Relaxed structures from a DFT study of Fe at the Σ3 (111)[1-10] symmetric tilt grain boundary in bcc Mo

They can include metastable forms and reference structures, such as a clean host or a free molecule. Learned potentials proposed many of the starting structures, and made any amorphous part.

A periodic cell (1 Fe and 127 Mo atoms, net moment 3.2 μB), relaxed in r2SCAN:
128
Lattice="12.6031 0 0 0 12.6031 0 0 0 12.6031" pbc="T T T"
Fe -0.001 0.001 -0.001
Mo 3.118 0.001 -0.001
Mo 6.301 0.001 0
Mo 9.484 0 0
Mo 0 3.119 -0.001
Mo 6.301 3.15 -0.001
Mo 9.454 3.15 0
Mo 3.149 3.15 -0.001
Mo 0 6.302 0
Mo 3.149 6.302 -0.001
Mo 6.301 6.302 0
Mo 9.453 6.302 0
Mo -0.001 9.485 0
Mo 3.149 9.455 0
Mo 6.301 9.454 0
Mo 9.453 9.454 0
Mo 1.574 1.575 1.574
Mo 4.724 1.575 1.574
Mo 7.877 1.575 1.574
Mo 11.028 1.576 1.574
Mo 1.574 4.726 1.573
Mo 4.724 4.726 1.574
Mo 7.878 4.725 1.574
Mo 11.029 4.726 1.573
Mo 1.574 7.879 1.574
Mo 4.724 7.879 1.575
Mo 7.878 7.879 1.574
Mo 11.028 7.878 1.574
Mo 1.575 11.029 1.574
Mo 4.725 11.03 1.573
Mo 7.877 11.029 1.574
Mo 11.027 11.027 1.576
Mo -0.001 0 3.117
Mo 3.149 0.001 3.149
Mo 6.301 0.001 3.148
Mo 9.453 0.001 3.149
Mo 0 3.15 3.148
Mo 6.301 3.15 3.149
Mo 0 6.302 3.149
Mo 3.149 6.302 3.149
Mo 9.454 6.302 3.15
Mo 0 9.455 3.149
Mo 6.301 9.454 3.149
Mo 3.151 3.151 3.15
Mo 9.452 3.152 3.151
Mo 6.301 6.302 3.152
Mo 3.15 9.453 3.15
Mo 9.452 9.454 3.151
Mo 1.574 1.575 4.724
Mo 4.724 1.575 4.724
Mo 7.878 1.575 4.724
Mo 11.029 1.575 4.724
Mo 1.574 4.725 4.724
Mo 4.726 4.727 4.726
Mo 7.877 4.726 4.726
Mo 11.028 4.725 4.724
Mo 1.575 7.879 4.724
Mo 4.726 7.878 4.726
Mo 7.877 7.878 4.726
Mo 11.028 7.879 4.724
Mo 1.573 11.03 4.725
Mo 4.724 11.029 4.724
Mo 7.878 11.029 4.724
Mo 11.029 11.03 4.725
Mo 0 0.001 6.301
Mo 3.148 0.001 6.301
Mo 6.301 0.001 6.301
Mo 9.454 0.001 6.301
Mo 0 3.15 6.301
Mo 3.149 3.15 6.301
Mo 6.301 3.154 6.301
Mo 9.453 3.15 6.301
Mo 0 6.302 6.301
Mo 3.153 6.302 6.301
Mo 6.301 6.302 6.301
Mo 9.45 6.302 6.301
Mo 0 9.454 6.301
Mo 3.149 9.454 6.301
Mo 6.302 9.45 6.301
Mo 9.453 9.454 6.301
Mo 1.574 1.575 7.877
Mo 4.724 1.575 7.878
Mo 7.878 1.575 7.878
Mo 11.029 1.575 7.878
Mo 1.574 4.726 7.878
Mo 4.726 4.726 7.877
Mo 7.877 4.726 7.877
Mo 11.028 4.725 7.878
Mo 1.574 7.879 7.878
Mo 4.726 7.878 7.877
Mo 7.877 7.877 7.877
Mo 11.028 7.879 7.878
Mo 1.574 11.03 7.878
Mo 4.724 11.029 7.878
Mo 7.878 11.029 7.878
Mo 11.029 11.029 7.878
Mo 0 0.001 9.485
Mo 3.149 0.001 9.453
Mo 6.301 0.001 9.454
Mo 9.453 0 9.453
Mo 0 3.15 9.454
Mo 3.15 3.151 9.452
Mo 6.301 3.15 9.453
Mo 9.452 3.151 9.452
Mo -0.001 6.302 9.454
Mo 3.149 6.302 9.453
Mo 6.301 6.302 9.45
Mo 9.453 6.302 9.454
Mo -0.001 9.454 9.454
Mo 3.15 9.453 9.451
Mo 6.301 9.454 9.453
Mo 9.452 9.453 9.452
Mo 1.576 1.577 11.027
Mo 4.725 1.575 11.029
Mo 7.878 1.574 11.029
Mo 11.028 1.575 11.028
Mo 1.574 4.726 11.028
Mo 4.724 4.725 11.028
Mo 7.878 4.725 11.028
Mo 11.029 4.726 11.029
Mo 1.573 7.878 11.029
Mo 4.724 7.879 11.028
Mo 7.878 7.878 11.028
Mo 11.029 7.878 11.029
Mo 1.574 11.028 11.028
Mo 4.725 11.029 11.028
Mo 7.878 11.029 11.029
Mo 11.029 11.029 11.028

A periodic cell (1 Fe and 128 Mo atoms), relaxed in r2SCAN:
129
Lattice="12.6031 0 0 0 12.6031 0 0 0 12.6031" pbc="T T T"
Mo 0 0 0.002
Mo 3.15 0.017 0.003
Mo 6.305 -0.001 0.002
Mo 0.011 3.149 0.002
Mo 6.306 3.063 0.005
Mo 9.469 3.133 0.001
Mo 3.168 3.164 0.003
Mo 0 6.296 0.002
Mo 3.062 6.305 0.003
Mo 9.539 6.297 0.002
Mo 5.789 6.808 0.009
Mo 9.437 9.436 0.002
Mo 3.111 9.492 0.003
Mo 6.297 9.539 0.002
Mo 12.586 9.453 0.002
Mo 9.453 12.592 0.001
Mo 7.894 1.544 1.589
Mo 1.587 1.581 1.576
Mo 4.73 1.573 1.58
Mo 11.04 1.562 1.571
Mo 1.586 4.724 1.581
Mo 4.758 4.739 1.579
Mo 11.057 4.709 1.589
Mo 7.862 7.846 1.578
Mo 1.542 7.886 1.587
Mo 11.029 7.873 1.58
Mo 1.563 11.04 1.577
Mo 7.879 11.016 1.581
Mo 11.022 11.016 1.577
Mo 4.718 11.06 1.586
Mo 4.589 8.015 1.726
Mo 8.02 4.581 1.875
Mo 3.168 3.16 3.148
Mo 9.443 9.433 3.147
Mo 3.147 0.013 3.159
Mo 0.025 3.143 3.157
Mo 6.295 3.114 3.197
Mo 9.522 3.081 3.215
Mo 0.006 6.298 3.156
Mo 3.132 6.296 3.172
Mo 6.294 6.311 3.154
Mo 9.489 6.307 3.195
Mo 3.116 9.486 3.19
Mo 6.307 9.472 3.172
Mo 12.59 9.454 3.159
Mo 0.002 12.599 3.152
Mo 6.304 12.598 3.157
Mo 9.459 12.577 3.156
Mo 1.585 1.571 4.728
Mo 4.726 1.57 4.731
Mo 7.888 1.55 4.741
Mo 11.049 1.553 4.733
Mo 1.586 4.72 4.731
Mo 4.734 4.728 4.733
Mo 11.051 4.716 4.742
Mo 1.569 7.875 4.738
Mo 4.723 7.88 4.748
Mo 7.875 7.869 4.732
Mo 11.032 7.876 4.731
Mo 1.57 11.033 4.731
Mo 4.728 11.033 4.737
Mo 7.884 11.015 4.73
Mo 11.03 11.018 4.728
Mo 7.886 4.717 4.783
Mo 3.154 0.006 6.304
Mo 0.021 3.144 6.302
Mo 6.303 3.139 6.304
Mo 9.472 3.13 6.302
Mo 3.159 3.154 6.304
Mo 0.008 6.298 6.303
Mo 3.153 6.302 6.305
Mo 6.301 6.301 6.304
Mo 9.464 6.298 6.303
Mo 6.3 9.449 6.304
Mo 9.449 9.442 6.303
Mo 12.596 9.449 6.304
Mo 3.144 9.458 6.304
Mo 0.006 12.596 6.304
Mo 6.304 12.595 6.304
Mo 9.457 12.582 6.303
Mo 7.887 4.715 7.823
Mo 7.887 1.549 7.864
Mo 1.586 1.571 7.879
Mo 4.726 1.57 7.876
Mo 11.05 1.552 7.872
Mo 1.587 4.72 7.877
Mo 4.735 4.728 7.875
Mo 11.052 4.714 7.862
Mo 1.57 7.874 7.87
Mo 4.724 7.879 7.861
Mo 7.875 7.868 7.875
Mo 11.033 7.875 7.875
Mo 1.571 11.031 7.878
Mo 4.728 11.033 7.872
Mo 7.883 11.015 7.876
Mo 11.031 11.016 7.879
Mo 3.148 0.013 9.45
Mo 0.026 3.143 9.45
Mo 6.293 3.111 9.411
Mo 9.526 3.076 9.388
Mo 3.133 6.295 9.438
Mo 9.49 6.308 9.409
Mo 3.117 9.485 9.419
Mo 6.307 9.469 9.438
Mo 12.589 9.455 9.449
Mo 3.168 3.159 9.46
Mo 0.006 6.299 9.45
Mo 6.293 6.307 9.457
Mo 9.443 9.434 9.459
Mo 0.003 12.6 9.455
Mo 6.304 12.596 9.45
Mo 9.459 12.576 9.45
Mo 8.028 4.574 10.722
Mo 4.589 8.013 10.887
Mo 7.892 1.543 11.017
Mo 1.587 1.58 11.03
Mo 4.729 1.573 11.027
Mo 11.041 1.559 11.035
Mo 1.586 4.723 11.026
Mo 4.758 4.739 11.03
Mo 11.059 4.709 11.016
Mo 7.863 7.842 11.03
Mo 1.542 7.885 11.021
Mo 11.029 7.872 11.027
Mo 1.563 11.039 11.032
Mo 7.879 11.014 11.025
Mo 11.021 11.014 11.03
Mo 4.717 11.059 11.021
Fe 7.252 5.353 12.594

A periodic cell (1 Fe and 119 Mo atoms, net moment 1.6 μB), relaxed in r2SCAN with the first 20 atoms held:
120
Lattice="8.9117 0 0 4.4559 7.7178 0 0 0 27.8113" pbc="T T T"
Mo 3.343 1.931 0.007
Mo 7.799 1.931 0.007
Mo 5.571 5.79 0.007
Mo 10.027 5.79 0.007
Mo 1.059 0.777 1.217
Mo 5.514 0.777 1.217
Mo 3.287 4.636 1.217
Mo 7.742 4.636 1.217
Mo 5.517 3.34 1.918
Mo 9.973 3.34 1.918
Mo 7.745 7.199 1.918
Mo 12.201 7.199 1.918
Mo 5.622 3.091 25.906
Mo 10.078 3.091 25.906
Mo 7.85 6.95 25.906
Mo 12.306 6.95 25.906
Mo 1.17 0.511 26.603
Mo 5.626 0.511 26.603
Mo 3.398 4.37 26.603
Mo 7.854 4.37 26.603
Mo 3.285 2.064 2.868
Mo 7.741 2.064 2.868
Mo 5.513 5.923 2.868
Mo 9.969 5.923 2.868
Mo 1.061 0.771 3.797
Mo 5.517 0.771 3.796
Mo 3.289 4.63 3.795
Mo 7.745 4.63 3.795
Mo 5.514 3.35 4.696
Mo 9.97 3.352 4.698
Mo 7.743 7.209 4.697
Mo 12.197 7.209 4.697
Mo 3.285 2.061 5.597
Mo 7.743 2.061 5.597
Mo 5.514 5.921 5.599
Mo 9.97 5.92 5.598
Mo 1.059 0.775 6.521
Mo 5.515 0.775 6.524
Mo 3.287 4.635 6.523
Mo 7.743 4.635 6.523
Mo 5.515 3.348 7.416
Mo 9.97 3.347 7.431
Mo 7.743 7.209 7.429
Mo 12.199 7.209 7.43
Mo 3.282 2.062 8.354
Mo 7.749 2.062 8.354
Mo 5.515 5.929 8.354
Mo 9.971 5.923 8.356
Mo 1.06 0.775 9.271
Mo 5.514 0.783 9.25
Mo 3.293 4.633 9.251
Mo 7.736 4.634 9.25
Mo 5.518 3.342 10.118
Mo 9.973 3.349 10.16
Mo 7.748 7.196 10.156
Mo 12.198 7.195 10.158
Mo 3.312 2.079 11.095
Mo 7.722 2.077 11.091
Mo 5.515 5.887 11.103
Mo 9.971 5.922 11.062
Mo 1.066 0.766 12.044
Mo 5.518 0.801 12.064
Mo 3.341 4.604 12.092
Mo 7.703 4.608 12.086
Fe 5.522 3.322 12.562
Mo 9.972 3.357 12.699
Mo 7.752 7.202 12.697
Mo 12.191 7.202 12.7
Mo 3.363 1.934 13.912
Mo 7.789 1.928 13.905
Mo 5.571 5.74 13.928
Mo 10.027 5.784 13.915
Mo 5.611 3.111 14.932
Mo 10.086 3.065 15.108
Mo 7.834 6.928 15.108
Mo 12.328 6.922 15.107
Mo 1.164 0.517 15.827
Mo 5.621 0.54 15.767
Mo 3.403 4.363 15.82
Mo 7.833 4.36 15.801
Mo 3.416 1.795 16.731
Mo 7.831 1.799 16.724
Mo 5.626 5.635 16.747
Mo 10.08 5.652 16.746
Mo 5.623 3.081 17.651
Mo 10.076 3.085 17.683
Mo 7.854 6.945 17.677
Mo 12.302 6.947 17.679
Mo 1.169 0.509 18.567
Mo 5.627 0.509 18.567
Mo 3.4 4.36 18.57
Mo 7.852 4.359 18.569
Mo 3.399 1.796 19.471
Mo 7.85 1.796 19.471
Mo 5.625 5.652 19.472
Mo 10.081 5.654 19.473
Mo 5.625 3.081 20.388
Mo 10.081 3.08 20.396
Mo 7.852 6.939 20.395
Mo 12.31 6.938 20.396
Mo 1.169 0.507 21.305
Mo 5.625 0.507 21.302
Mo 3.398 4.366 21.305
Mo 7.853 4.366 21.304
Mo 3.4 1.791 22.226
Mo 7.852 1.791 22.225
Mo 5.626 5.648 22.227
Mo 10.081 5.65 22.227
Mo 5.627 3.078 23.133
Mo 10.082 3.079 23.133
Mo 7.854 6.938 23.131
Mo 12.31 6.938 23.132
Mo 1.168 0.515 24.025
Mo 5.624 0.514 24.027
Mo 3.396 4.373 24.026
Mo 7.852 4.373 24.026
Mo 3.399 1.792 24.958
Mo 7.855 1.792 24.959
Mo 5.627 5.651 24.957
Mo 10.082 5.651 24.958

A periodic cell (1 Fe and 119 Mo atoms, net moment 1.6 μB), relaxed in r2SCAN with the first 20 atoms held:
120
Lattice="8.9117 0 0 4.4559 7.7178 0 0 0 27.8113" pbc="T T T"
Mo 3.343 1.931 0.007
Mo 7.799 1.931 0.007
Mo 5.571 5.79 0.007
Mo 10.027 5.79 0.007
Mo 1.059 0.777 1.217
Mo 5.514 0.777 1.217
Mo 3.287 4.636 1.217
Mo 7.742 4.636 1.217
Mo 5.517 3.34 1.918
Mo 9.973 3.34 1.918
Mo 7.745 7.199 1.918
Mo 12.201 7.199 1.918
Mo 5.622 3.091 25.906
Mo 10.078 3.091 25.906
Mo 7.85 6.95 25.906
Mo 12.306 6.95 25.906
Mo 1.17 0.511 26.603
Mo 5.626 0.511 26.603
Mo 3.398 4.37 26.603
Mo 7.854 4.37 26.603
Mo 3.285 2.063 2.865
Mo 7.741 2.063 2.865
Mo 5.513 5.923 2.865
Mo 9.969 5.922 2.865
Mo 1.061 0.77 3.798
Mo 5.516 0.77 3.797
Mo 3.289 4.629 3.796
Mo 7.744 4.629 3.796
Mo 5.513 3.349 4.69
Mo 9.969 3.35 4.691
Mo 7.741 7.208 4.69
Mo 12.197 7.208 4.691
Mo 3.285 2.061 5.596
Mo 7.739 2.061 5.595
Mo 5.512 5.916 5.597
Mo 9.969 5.918 5.595
Mo 1.057 0.773 6.517
Mo 5.513 0.773 6.517
Mo 3.285 4.632 6.519
Mo 7.74 4.632 6.518
Mo 5.513 3.345 7.434
Mo 9.968 3.346 7.427
Mo 7.741 7.206 7.425
Mo 12.197 7.206 7.426
Mo 9.968 5.92 8.349
Mo 3.286 2.063 8.351
Mo 7.739 2.062 8.351
Mo 5.512 5.918 8.351
Mo 1.057 0.771 9.256
Mo 5.51 0.778 9.252
Mo 3.288 4.632 9.256
Mo 7.734 4.633 9.254
Mo 9.972 3.342 10.145
Mo 7.74 7.194 10.14
Mo 12.2 7.192 10.143
Mo 5.513 3.341 10.171
Mo 3.297 2.074 11.087
Mo 7.727 2.07 11.078
Mo 5.51 5.896 11.1
Mo 9.968 5.917 11.075
Mo 1.062 0.761 11.996
Mo 5.515 0.776 11.999
Mo 3.312 4.609 12.049
Mo 7.725 4.613 12.03
Mo 9.958 3.332 12.712
Mo 7.736 7.217 12.713
Mo 12.195 7.225 12.714
Mo 5.526 3.31 12.89
Mo 3.364 1.943 13.91
Mo 7.763 1.949 13.899
Mo 5.568 5.779 13.919
Mo 10.024 5.788 13.908
Mo 10.085 3.091 15.124
Mo 7.863 6.936 15.123
Mo 12.303 6.936 15.122
Fe 5.615 3.1 15.26
Mo 5.628 0.572 15.73
Mo 7.816 4.35 15.741
Mo 1.169 0.521 15.778
Mo 3.427 4.358 15.755
Mo 3.427 1.811 16.726
Mo 7.826 1.814 16.721
Mo 5.629 5.63 16.732
Mo 10.084 5.655 16.761
Mo 5.625 3.089 17.706
Mo 10.08 3.095 17.666
Mo 7.859 6.946 17.663
Mo 12.303 6.948 17.665
Mo 1.171 0.513 18.553
Mo 5.629 0.516 18.571
Mo 3.405 4.364 18.573
Mo 7.852 4.363 18.573
Mo 3.394 1.796 19.469
Mo 7.861 1.796 19.469
Mo 5.628 5.663 19.468
Mo 10.084 5.658 19.465
Mo 5.627 3.083 20.407
Mo 10.083 3.083 20.393
Mo 7.854 6.943 20.392
Mo 12.312 6.942 20.392
Mo 1.172 0.509 21.301
Mo 5.628 0.51 21.298
Mo 3.4 4.37 21.299
Mo 7.856 4.37 21.299
Mo 3.399 1.792 22.224
Mo 7.857 1.792 22.223
Mo 5.628 5.654 22.225
Mo 10.084 5.653 22.224
Mo 5.628 3.08 23.127
Mo 10.084 3.081 23.125
Mo 7.857 6.939 23.125
Mo 12.311 6.939 23.125
Mo 1.169 0.516 24.026
Mo 5.625 0.516 24.027
Mo 3.397 4.375 24.028
Mo 7.853 4.375 24.028
Mo 3.399 1.793 24.955
Mo 7.856 1.793 24.955
Mo 5.627 5.652 24.955
Mo 10.083 5.652 24.955

A periodic cell (1 Fe and 120 Mo atoms, net moment 1.9 μB), relaxed in r2SCAN with the first 20 atoms held:
121
Lattice="8.9117 0 0 4.4559 7.7178 0 0 0 27.8113" pbc="T T T"
Mo 3.343 1.931 0.007
Mo 7.799 1.931 0.007
Mo 5.571 5.79 0.007
Mo 10.027 5.79 0.007
Mo 1.059 0.777 1.217
Mo 5.514 0.777 1.217
Mo 3.287 4.636 1.217
Mo 7.742 4.636 1.217
Mo 5.517 3.34 1.918
Mo 9.973 3.34 1.918
Mo 7.745 7.199 1.918
Mo 12.201 7.199 1.918
Mo 5.622 3.091 25.906
Mo 10.078 3.091 25.906
Mo 7.85 6.95 25.906
Mo 12.306 6.95 25.906
Mo 1.17 0.511 26.603
Mo 5.626 0.511 26.603
Mo 3.398 4.37 26.603
Mo 7.854 4.37 26.603
Mo 3.288 2.058 2.846
Mo 7.743 2.058 2.845
Mo 5.515 5.916 2.845
Mo 9.971 5.917 2.843
Mo 1.065 0.76 3.771
Mo 5.521 0.761 3.775
Mo 3.293 4.618 3.775
Mo 7.748 4.618 3.775
Mo 5.52 3.336 4.656
Mo 9.975 3.337 4.654
Mo 7.749 7.194 4.655
Mo 12.202 7.194 4.654
Mo 3.293 2.043 5.555
Mo 7.749 2.042 5.555
Mo 5.521 5.902 5.554
Mo 9.977 5.901 5.551
Mo 1.067 0.752 6.465
Mo 5.523 0.753 6.472
Mo 3.297 4.61 6.472
Mo 7.75 4.611 6.472
Mo 5.526 3.322 7.376
Mo 9.981 3.331 7.37
Mo 7.761 7.176 7.369
Mo 12.201 7.176 7.369
Mo 3.305 2.036 8.283
Mo 7.749 2.036 8.283
Mo 5.527 5.885 8.283
Mo 9.983 5.89 8.279
Mo 1.071 0.743 9.121
Mo 5.529 0.738 9.197
Mo 3.299 4.598 9.197
Mo 7.758 4.598 9.197
Mo 5.532 3.303 10.089
Mo 9.987 3.328 10.072
Mo 7.78 7.152 10.065
Mo 12.194 7.153 10.068
Mo 3.32 2.026 10.986
Mo 7.745 2.026 10.988
Mo 5.532 5.857 10.982
Mo 9.99 5.872 11.022
Mo 1.078 0.727 11.675
Mo 5.537 0.723 11.963
Mo 3.311 4.577 11.963
Mo 7.762 4.576 11.963
Mo 5.535 3.292 12.681
Mo 9.995 3.28 12.684
Mo 7.77 7.143 12.654
Mo 12.223 7.145 12.666
Fe 1.109 0.639 13.912
Mo 3.339 1.929 13.913
Mo 7.796 1.931 13.912
Mo 5.57 5.788 13.913
Mo 10.024 5.789 13.913
Mo 5.601 3.135 15.142
Mo 7.823 7.006 15.141
Mo 10.056 3.148 15.171
Mo 12.285 7.004 15.153
Mo 5.603 0.569 15.862
Mo 3.378 4.424 15.858
Mo 7.827 4.424 15.858
Mo 1.151 0.557 16.149
Mo 3.394 1.853 16.839
Mo 7.819 1.853 16.841
Mo 5.607 5.683 16.834
Mo 10.062 5.707 16.802
Mo 5.607 3.129 17.734
Mo 10.064 3.151 17.758
Mo 7.857 6.974 17.753
Mo 12.272 6.974 17.755
Mo 5.611 0.546 18.626
Mo 3.383 4.408 18.626
Mo 7.84 4.408 18.626
Mo 1.157 0.545 18.702
Mo 3.391 1.835 19.54
Mo 7.835 1.835 19.54
Mo 5.614 5.684 19.54
Mo 10.069 5.691 19.544
Mo 5.615 3.112 20.447
Mo 10.071 3.12 20.454
Mo 7.851 6.966 20.452
Mo 12.291 6.966 20.453
Mo 1.161 0.534 21.357
Mo 5.617 0.535 21.35
Mo 3.39 4.392 21.35
Mo 7.844 4.392 21.35
Mo 3.392 1.812 22.267
Mo 7.847 1.812 22.267
Mo 5.619 5.671 22.268
Mo 10.075 5.672 22.271
Mo 5.621 3.095 23.166
Mo 10.077 3.097 23.168
Mo 7.85 6.953 23.169
Mo 12.304 6.953 23.168
Mo 5.62 0.527 24.047
Mo 3.393 4.385 24.047
Mo 7.848 4.385 24.047
Mo 1.164 0.526 24.051
Mo 3.397 1.799 24.977
Mo 7.852 1.799 24.977
Mo 5.625 5.657 24.978
Mo 10.081 5.658 24.979

A periodic cell (1 Fe and 119 Mo atoms, net moment 2.5 μB), relaxed in r2SCAN with the first 20 atoms held:
120
Lattice="8.9117 0 0 4.4559 7.7178 0 0 0 27.8113" pbc="T T T"
Mo 3.343 1.931 0.007
Mo 7.799 1.931 0.007
Mo 5.571 5.79 0.007
Mo 10.027 5.79 0.007
Mo 1.059 0.777 1.217
Mo 5.514 0.777 1.217
Mo 3.287 4.636 1.217
Mo 7.742 4.636 1.217
Mo 5.517 3.34 1.918
Mo 9.973 3.34 1.918
Mo 7.745 7.199 1.918
Mo 12.201 7.199 1.918
Mo 5.622 3.091 25.906
Mo 10.078 3.091 25.906
Mo 7.85 6.95 25.906
Mo 12.306 6.95 25.906
Mo 1.17 0.511 26.603
Mo 5.626 0.511 26.603
Mo 3.398 4.37 26.603
Mo 7.854 4.37 26.603
Mo 3.286 2.065 2.86
Mo 7.74 2.064 2.86
Mo 5.513 5.923 2.861
Mo 9.969 5.923 2.864
Mo 1.061 0.771 3.789
Mo 5.517 0.771 3.792
Mo 3.289 4.63 3.792
Mo 7.745 4.63 3.792
Mo 9.969 3.348 4.685
Mo 5.514 3.351 4.685
Mo 7.739 7.211 4.686
Mo 12.199 7.211 4.686
Mo 3.286 2.061 5.588
Mo 7.74 2.062 5.588
Mo 5.513 5.921 5.587
Mo 9.969 5.92 5.586
Mo 1.057 0.777 6.514
Mo 5.513 0.773 6.509
Mo 3.283 4.636 6.509
Mo 7.744 4.636 6.509
Mo 5.514 3.35 7.417
Mo 9.97 3.354 7.412
Mo 7.745 7.205 7.413
Mo 12.194 7.205 7.412
Mo 3.289 2.067 8.333
Mo 7.738 2.067 8.332
Mo 5.514 5.92 8.333
Mo 9.969 5.926 8.35
Mo 1.057 0.777 9.215
Mo 5.513 0.773 9.244
Mo 3.281 4.637 9.243
Mo 7.744 4.637 9.243
Mo 5.517 3.339 10.118
Mo 9.971 3.321 10.128
Mo 7.722 7.213 10.132
Mo 12.22 7.213 10.13
Mo 3.289 2.065 11.061
Mo 7.739 2.065 11.062
Mo 5.514 5.913 11.059
Mo 9.969 5.925 11.091
Fe 1.061 0.774 11.967
Mo 5.52 0.751 12.004
Mo 3.281 4.626 11.987
Mo 7.757 4.625 11.993
Mo 5.513 3.344 12.704
Mo 9.976 3.317 12.693
Mo 7.711 7.209 12.69
Mo 12.234 7.205 12.686
Mo 3.321 1.92 13.881
Mo 7.822 1.915 13.881
Mo 5.568 5.793 13.883
Mo 10.026 5.782 13.936
Mo 5.628 3.074 15.127
Mo 10.078 3.103 15.124
Mo 7.865 6.938 15.106
Mo 12.291 6.938 15.109
Mo 1.167 0.516 15.809
Mo 5.622 0.523 15.836
Mo 3.4 4.375 15.827
Mo 7.844 4.375 15.829
Mo 3.395 1.796 16.754
Mo 7.857 1.795 16.757
Mo 5.625 5.657 16.751
Mo 10.081 5.656 16.764
Mo 5.623 3.09 17.7
Mo 10.079 3.09 17.693
Mo 7.85 6.947 17.691
Mo 12.307 6.947 17.69
Mo 1.171 0.508 18.575
Mo 5.626 0.511 18.582
Mo 3.4 4.367 18.583
Mo 7.853 4.368 18.583
Mo 3.398 1.798 19.488
Mo 7.855 1.798 19.488
Mo 5.626 5.657 19.488
Mo 10.082 5.657 19.489
Mo 5.626 3.082 20.408
Mo 10.082 3.082 20.407
Mo 7.853 6.942 20.406
Mo 12.31 6.942 20.406
Mo 1.171 0.509 21.314
Mo 5.626 0.509 21.315
Mo 3.399 4.368 21.314
Mo 7.854 4.368 21.315
Mo 3.398 1.792 22.235
Mo 7.855 1.792 22.236
Mo 5.627 5.652 22.235
Mo 10.083 5.652 22.235
Mo 5.627 3.08 23.14
Mo 10.083 3.08 23.139
Mo 7.855 6.938 23.14
Mo 12.311 6.938 23.14
Mo 1.169 0.516 24.031
Mo 5.625 0.516 24.03
Mo 3.396 4.375 24.03
Mo 7.853 4.374 24.03
Mo 3.399 1.793 24.962
Mo 7.855 1.793 24.962
Mo 5.627 5.652 24.963
Mo 10.083 5.652 24.963

A periodic cell (1 Fe and 119 Mo atoms, net moment 2.5 μB), relaxed in r2SCAN with the first 20 atoms held:
120
Lattice="8.9117 0 0 4.4559 7.7178 0 0 0 27.8113" pbc="T T T"
Mo 3.343 1.931 0.007
Mo 7.799 1.931 0.007
Mo 5.571 5.79 0.007
Mo 10.027 5.79 0.007
Mo 1.059 0.777 1.217
Mo 5.514 0.777 1.217
Mo 3.287 4.636 1.217
Mo 7.742 4.636 1.217
Mo 5.517 3.34 1.918
Mo 9.973 3.34 1.918
Mo 7.745 7.199 1.918
Mo 12.201 7.199 1.918
Mo 5.622 3.091 25.906
Mo 10.078 3.091 25.906
Mo 7.85 6.95 25.906
Mo 12.306 6.95 25.906
Mo 1.17 0.511 26.603
Mo 5.626 0.511 26.603
Mo 3.398 4.37 26.603
Mo 7.854 4.37 26.603
Mo 3.285 2.063 2.86
Mo 7.741 2.063 2.86
Mo 5.513 5.922 2.86
Mo 9.969 5.922 2.86
Mo 1.061 0.769 3.792
Mo 5.517 0.769 3.792
Mo 3.289 4.628 3.792
Mo 7.745 4.628 3.792
Mo 5.514 3.348 4.682
Mo 9.97 3.349 4.682
Mo 7.742 7.207 4.683
Mo 12.198 7.208 4.683
Mo 3.285 2.058 5.586
Mo 7.742 2.058 5.586
Mo 5.514 5.918 5.586
Mo 9.97 5.917 5.586
Mo 1.058 0.773 6.508
Mo 5.514 0.773 6.507
Mo 3.287 4.631 6.507
Mo 7.742 4.631 6.507
Mo 5.515 3.345 7.413
Mo 9.971 3.344 7.416
Mo 7.742 7.205 7.415
Mo 12.199 7.205 7.415
Mo 3.286 2.061 8.334
Mo 7.743 2.06 8.334
Mo 5.514 5.92 8.334
Mo 9.97 5.92 8.332
Mo 1.058 0.773 9.247
Mo 5.514 0.773 9.24
Mo 3.288 4.63 9.24
Mo 7.74 4.63 9.239
Mo 5.518 3.337 10.122
Mo 9.972 3.336 10.132
Mo 7.745 7.195 10.129
Mo 12.2 7.196 10.131
Mo 3.285 2.056 11.068
Mo 7.744 2.056 11.07
Mo 5.515 5.921 11.066
Mo 9.971 5.916 11.059
Mo 1.062 0.763 12.013
Mo 5.519 0.767 11.994
Mo 3.295 4.617 11.988
Mo 7.742 4.617 11.992
Mo 5.513 3.346 12.693
Mo 9.973 3.352 12.715
Mo 7.759 7.187 12.698
Mo 12.187 7.185 12.708
Mo 3.327 1.916 13.944
Mo 7.805 1.922 13.941
Mo 10.025 5.79 13.89
Mo 5.571 5.815 13.95
Mo 5.626 3.084 15.116
Mo 10.075 3.058 15.131
Mo 7.835 6.965 15.129
Mo 12.329 6.973 15.133
Mo 5.622 0.513 15.837
Mo 3.385 4.388 15.821
Mo 7.859 4.388 15.829
Fe 1.172 0.517 15.854
Mo 10.085 5.655 16.733
Mo 3.405 1.8 16.762
Mo 7.849 1.802 16.764
Mo 5.628 5.654 16.76
Mo 5.624 3.094 17.704
Mo 10.082 3.066 17.69
Mo 7.834 6.959 17.694
Mo 12.33 6.959 17.693
Mo 1.173 0.51 18.608
Mo 5.628 0.507 18.581
Mo 3.397 4.371 18.579
Mo 7.86 4.372 18.58
Mo 3.403 1.801 19.489
Mo 7.853 1.801 19.489
Mo 5.628 5.654 19.49
Mo 10.085 5.656 19.472
Mo 5.628 3.084 20.406
Mo 10.083 3.087 20.41
Mo 7.859 6.94 20.41
Mo 12.307 6.94 20.41
Mo 1.173 0.509 21.308
Mo 5.627 0.507 21.313
Mo 3.397 4.37 21.313
Mo 7.858 4.37 21.313
Mo 3.401 1.793 22.234
Mo 7.856 1.793 22.234
Mo 5.628 5.652 22.235
Mo 10.084 5.651 22.236
Mo 5.628 3.08 23.137
Mo 10.084 3.078 23.137
Mo 7.854 6.94 23.137
Mo 12.314 6.94 23.137
Mo 1.169 0.516 24.034
Mo 5.625 0.515 24.03
Mo 3.397 4.375 24.031
Mo 7.854 4.374 24.03
Mo 3.4 1.793 24.962
Mo 7.855 1.793 24.962
Mo 5.627 5.651 24.962
Mo 10.084 5.651 24.959
